Relaxed surfaces of AlFe4B6 (Cmmm)

Miller indices refer to the conventional cell with roughly a = 3.0 Å, b = 21.1 Å, c = 2.9 Å. A slab's termination, or an adsorbate's site, needn't be the most stable one. Unless it was free, the lattice is the bulk crystal's, which may come from another functional.

A (010) slab with AlB4Fe4 beyond the crystal's formula (2 Al, 10 B and 8 Fe atoms, net moment 15.5 μB), relaxed in r2SCAN:
20
Lattice="2.9645 0 0 0 2.9437 0 0 0 32.6636" pbc="T T F"
Fe 1.482 0 7.33
B 0 1.472 7.793
B 0 0 8.784
Fe 1.482 1.472 9.463
Al 0 0 11.003
Fe 1.482 1.472 12.649
B 0 0 13.23
B 0 1.472 14.169
Fe 1.482 0 14.991
B 0 1.472 15.898
B 0 0 16.766
Fe 1.482 1.472 17.672
B 0 0 18.495
B 0 1.472 19.433
Fe 1.482 0 20.014
Al 0 1.472 21.661
Fe 1.482 0 23.201
B 0 1.472 23.879
B 0 0 24.87
Fe 1.482 1.472 25.334

A (010) slab (2 Al, 12 B and 8 Fe atoms, net moment 14.8 μB), relaxed in r2SCAN:
22
Lattice="2.9437 0 0 0 5.9291 0 0 0 25.6095" pbc="T T F"
B 0 0 7.387
B 1.472 0 7.84
Fe 0 1.467 8.988
Fe 0 4.462 8.988
B 1.472 2.965 9.552
B 1.472 0 9.671
B 0 2.965 10.522
B 0 0 10.642
Fe 1.472 1.498 11.211
Fe 1.472 4.431 11.211
Al 0 0 12.835
Al 0 2.965 12.774
Fe 1.472 1.466 14.399
Fe 1.472 4.463 14.399
B 0 2.965 14.968
B 0 0 15.087
B 1.472 2.965 15.939
B 1.472 0 16.057
Fe 0 1.498 16.621
Fe 0 4.432 16.621
B 1.472 2.965 17.769
B 0 2.965 18.222

A (010) slab with Al beyond the crystal's formula (2 Al, 6 B and 4 Fe atoms, net moment 9.9 μB), relaxed in r2SCAN:
12
Lattice="2.9645 0 0 0 2.9437 0 0 0 24.7439" pbc="T T F"
Al 0 0 7.031
Fe 1.482 1.472 8.646
B 0 0 9.279
B 0 1.472 10.208
Fe 1.482 0 11.033
B 0 1.472 11.938
B 0 0 12.806
Fe 1.482 1.472 13.711
B 0 0 14.535
B 0 1.472 15.465
Fe 1.482 0 16.098
Al 0 1.472 17.712
